Relaxed surfaces of CuAl2 (I4/mcm)

Miller indices refer to the conventional cell with roughly a = 6.1 Å, c = 4.9 Å. A slab's termination, or an adsorbate's site, needn't be the most stable one. Unless it was free, the lattice is the bulk crystal's, which may come from another functional.

A (110) slab (8 Al and 4 Cu atoms), relaxed in RPBE with the first 6 atoms held:
12
Lattice="4.921 0 0 2.4605 4.3137 0 0 0 21.3999" pbc="T T F"
Al 4.921 0.774 5.807
Al 4.921 3.539 5.807
Al 2.46 2.157 7.157
Cu 1.23 0 7.977
Cu 3.691 0 7.977
Al 4.921 2.157 8.766
Al 2.46 0.784 10.11
Al 2.46 3.529 10.11
Al 4.921 2.157 11.558
Cu 1.23 0 12.257
Cu 3.691 0 12.257
Al 2.46 2.157 12.72

A (110) slab with N added as an adsorbate (16 Al, 8 Cu and 1 N atoms), relaxed in RPBE with the first 12 atoms held:
25
Lattice="2.4605 4.3137 0 -7.3815 4.3137 0 0 0 21.3999" pbc="T T F"
Al -2.46 2.157 6.157
Al -4.921 6.471 6.157
Cu -6.151 4.314 6.623
Cu -3.691 4.314 6.623
Cu -1.23 4.314 6.623
Cu 1.23 4.314 6.623
Al 0 2.157 7.328
Al -2.46 6.471 7.328
Al -2.46 3.524 8.766
Al -4.921 5.103 8.766
Al 0 5.103 8.766
Al -4.921 7.838 8.766
Al 0.006 2.147 10.114
Al -2.385 6.469 10.081
Cu -6.124 4.278 10.893
Cu -3.66 4.354 10.852
Cu 1.224 4.385 10.909
Cu -1.222 4.218 10.981
Al -4.907 6.471 11.615
Al -2.434 2.137 12.167
Al 0.189 3.259 12.951
Al -2.468 5.192 12.98
Al 0.085 0.541 13.147
Al -4.786 3.848 13.223
N -3.82 2.262 13.438

A (110) slab with N added as an adsorbate (16 Al, 8 Cu and 1 N atoms), relaxed in RPBE with the first 12 atoms held:
25
Lattice="2.4605 4.3137 0 -7.3815 4.3137 0 0 0 21.3999" pbc="T T F"
Al -2.46 2.157 6.157
Al -4.921 6.471 6.157
Cu -6.151 4.314 6.623
Cu -3.691 4.314 6.623
Cu -1.23 4.314 6.623
Cu 1.23 4.314 6.623
Al 0 2.157 7.328
Al -2.46 6.471 7.328
Al -2.46 3.524 8.766
Al -4.921 5.103 8.766
Al 0 5.103 8.766
Al -4.921 7.838 8.766
Al 0.055 2.109 10.147
Al -2.441 6.526 10.051
Cu -6.184 4.249 10.919
Cu -1.234 4.316 10.871
Cu 1.203 4.274 10.863
Cu -3.689 4.39 10.9
Al -2.413 2.164 11.562
Al -5.004 6.532 11.958
N -3.941 5.31 12.932
Al -0.159 0.833 12.995
Al -0.066 3.607 13.093
Al -2.085 5.467 13.116
Al -4.963 3.783 13.155

A (110) slab (16 Al and 8 Cu atoms), relaxed in RPBE with the first 12 atoms held:
24
Lattice="2.4605 4.3137 0 -7.3815 4.3137 0 0 0 21.3999" pbc="T T F"
Al -2.46 2.157 6.157
Al -4.921 6.471 6.157
Cu -6.151 4.314 6.623
Cu -3.691 4.314 6.623
Cu -1.23 4.314 6.623
Cu 1.23 4.314 6.623
Al 0 2.157 7.328
Al -2.46 6.471 7.328
Al -2.46 3.524 8.766
Al -4.921 5.103 8.766
Al 0 5.103 8.766
Al -4.921 7.838 8.766
Al -0.002 2.152 10.14
Al -2.456 6.47 10.142
Cu -6.152 4.311 10.887
Cu -3.69 4.313 10.897
Cu -1.232 4.309 10.872
Cu 1.229 4.309 10.898
Al -2.46 2.153 11.696
Al -4.922 6.468 11.69
Al 0.009 0.77 13.066
Al -4.931 3.531 13.061
Al -0.021 3.527 13.051
Al -2.444 5.086 13.056
